Relaxed surfaces of NaGaTe2 (I4/mcm)

Miller indices refer to the conventional cell with roughly a = 8.2 Å, c = 6.9 Å. A slab's termination, or an adsorbate's site, needn't be the most stable one. Unless it was free, the lattice is the bulk crystal's, which may come from another functional.

A (110) slab (12 Ga, 12 Na and 24 Te atoms), relaxed in r2SCAN+rVV10:
48
Lattice="6.8067 0 0 0 11.5391 0 0 0 32.1286" pbc="T T F"
Na 5.105 0 8.005
Na 5.105 5.77 8.005
Te 6.609 2.885 8.199
Te 3.602 8.654 8.199
Ga 1.575 2.885 10.186
Ga 1.829 8.654 10.186
Te 3.295 0.886 10.318
Ga 5.006 2.885 10.327
Te 3.295 4.883 10.318
Te 0.109 6.656 10.318
Ga 5.204 8.654 10.327
Te 0.109 10.653 10.318
Te 6.769 2.885 12.286
Te 3.441 8.654 12.286
Na 1.702 0 13.2
Na 5.105 0 13.178
Na 1.702 5.77 13.2
Na 5.105 5.77 13.178
Te 3.393 2.885 14.04
Te 0.011 8.654 14.04
Te 6.798 0.862 16.064
Ga 1.693 2.885 16.064
Ga 5.092 2.885 16.064
Te 6.798 4.907 16.064
Te 3.412 6.632 16.064
Ga 1.71 8.654 16.064
Ga 5.118 8.654 16.064
Te 3.412 10.677 16.064
Te 3.393 2.885 18.088
Te 0.011 8.654 18.088
Na 1.702 0 18.929
Na 1.702 5.77 18.929
Na 5.105 0 18.95
Na 5.105 5.77 18.95
Te 6.769 2.885 19.843
Te 3.441 8.654 19.843
Te 3.295 0.886 21.81
Ga 5.006 2.885 21.801
Te 3.295 4.883 21.81
Te 0.109 6.656 21.81
Ga 5.204 8.654 21.801
Te 0.109 10.653 21.81
Ga 1.575 2.885 21.943
Ga 1.829 8.654 21.943
Te 6.609 2.885 23.93
Te 3.602 8.654 23.93
Na 5.105 0 24.124
Na 5.105 5.77 24.124

A (110) slab (6 Ga, 6 Na and 12 Te atoms), relaxed in r2SCAN+rVV10 with the first 11 atoms held:
24
Lattice="6.6986 0 0 -3.2402 5.8627 0 0 0 31.2685" pbc="T T F"
Te 4.214 1.466 12.319
Na 0.865 1.466 13.18
Na 2.594 4.397 13.18
Te -0.756 4.397 14.04
Ga 3.349 0 16.064
Te 5.958 0.437 16.064
Te 2.47 2.494 16.064
Ga -1.62 2.931 16.064
Te -0.756 4.397 18.089
Na 0.865 1.466 18.949
Na 2.594 4.397 18.949
Na 0.865 1.466 7.982
Te 4.214 1.466 7.961
Na 2.594 4.397 7.982
Ga 3.373 0.04 10.261
Ga 5.055 2.892 10.261
Te 0.997 3.363 10.326
Te -2.508 5.431 10.326
Te 4.214 1.466 19.712
Ga 3.349 0 21.779
Ga -1.62 2.931 21.779
Te 0.978 3.374 21.762
Te -2.489 5.42 21.762
Te 4.214 1.466 23.732

A (100) slab (6 Ga, 6 Na and 12 Te atoms), relaxed in r2SCAN+rVV10:
24
Lattice="6.8067 0 0 0 8.1594 0 0 0 25.8427" pbc="T T F"
Te 3.403 2.564 7.302
Te 0 5.595 7.302
Ga 1.702 4.08 8.624
Ga 5.105 4.08 8.624
Na 1.702 0 9.075
Na 5.105 0 9.075
Te 0 2.647 10.097
Te 3.403 5.512 10.097
Te 3.403 1.476 11.532
Te 0 6.684 11.532
Ga 1.702 0 12.921
Ga 5.105 0 12.921
Na 1.702 4.08 12.921
Na 5.105 4.08 12.921
Te 0 1.476 14.31
Te 3.403 6.684 14.31
Te 3.403 2.647 15.746
Te 0 5.512 15.746
Na 1.702 0 16.768
Na 5.105 0 16.768
Ga 1.702 4.08 17.218
Ga 5.105 4.08 17.218
Te 0 2.564 18.54
Te 3.403 5.595 18.54

A (301) slab (10 Ga, 10 Na and 20 Te atoms), relaxed in r2SCAN+rVV10:
40
Lattice="8.1594 0 0 -4.0797 10.995 0 0 0 27.5814" pbc="T T F"
Te 6.601 0.927 7.391
Na 4.355 3.614 8.382
Ga -0.46 2.968 8.509
Te -1.225 5.308 8.506
Te -2.545 8.803 8.545
Ga 4.11 10.829 9.229
Na 4.152 0.077 9.576
Te 1.478 1.979 9.921
Te 2.635 5.665 9.914
Ga 4.193 7.727 10.485
Na -0.081 7.723 10.63
Te 2.66 9.79 11.188
Te 5.538 2.515 11.273
Na -0.053 4.634 11.759
Ga 4.055 4.644 11.886
Te 5.536 6.724 12.548
Te -1.462 10.359 12.478
Na 0.031 1.49 13.216
Ga 4.068 1.458 13.202
Te 1.449 7.157 13.737
Te 2.63 3.572 13.844
Na 4.048 9.239 14.366
Ga 0.012 9.271 14.38
Te -1.456 4.005 15.034
Te 5.542 0.37 15.104
Ga 0.025 6.085 15.695
Na 4.133 6.096 15.822
Te -1.458 8.215 16.308
Te 1.42 0.939 16.393
Na 4.161 3.006 16.952
Ga -0.113 3.002 17.097
Te 1.445 5.064 17.667
Te 2.602 8.751 17.66
Na -0.072 10.652 18.006
Ga 4.049 10.895 18.352
Te 6.625 1.927 19.036
Te 5.304 5.421 19.075
Ga 4.54 7.761 19.072
Na -0.275 7.115 19.199
Te -2.521 9.802 20.19

A (211) slab (8 Ga, 8 Na and 16 Te atoms), relaxed in r2SCAN+rVV10:
32
Lattice="6.6986 0 0 -1.5111 10.5178 0 0 0 26.076" pbc="T T F"
Te 0.489 1.255 7.621
Na 2.798 7.12 7.674
Ga 2.955 1.861 7.944
Te 4.008 4.098 7.927
Te -0.736 7.304 8.056
Te 2.54 10.144 8.703
Ga -0.067 9.701 8.946
Na 0.909 4.513 9.097
Na 5.684 2.07 10.487
Ga 5.114 7.187 10.578
Te 2.488 6.891 10.902
Te 2.45 2.413 11.374
Te -0.829 9.549 11.471
Te 5.963 5.094 11.942
Ga 3.356 4.753 12.196
Na 2.581 10.015 12.181
Ga 1.613 2.291 13.88
Na 0.877 7.547 13.895
Te 5.705 1.95 14.134
Te 4.287 8.013 14.605
Te 2.52 4.631 14.702
Te 2.481 0.152 15.174
Ga 5.043 10.375 15.499
Na -0.714 4.974 15.589
Na 4.061 2.531 16.979
Ga 3.525 7.86 17.13
Te 0.918 7.417 17.373
Te 4.195 10.257 18.021
Te 0.962 2.946 18.149
Ga 2.014 5.182 18.132
Na 0.66 10.441 18.402
Te 4.48 5.789 18.455
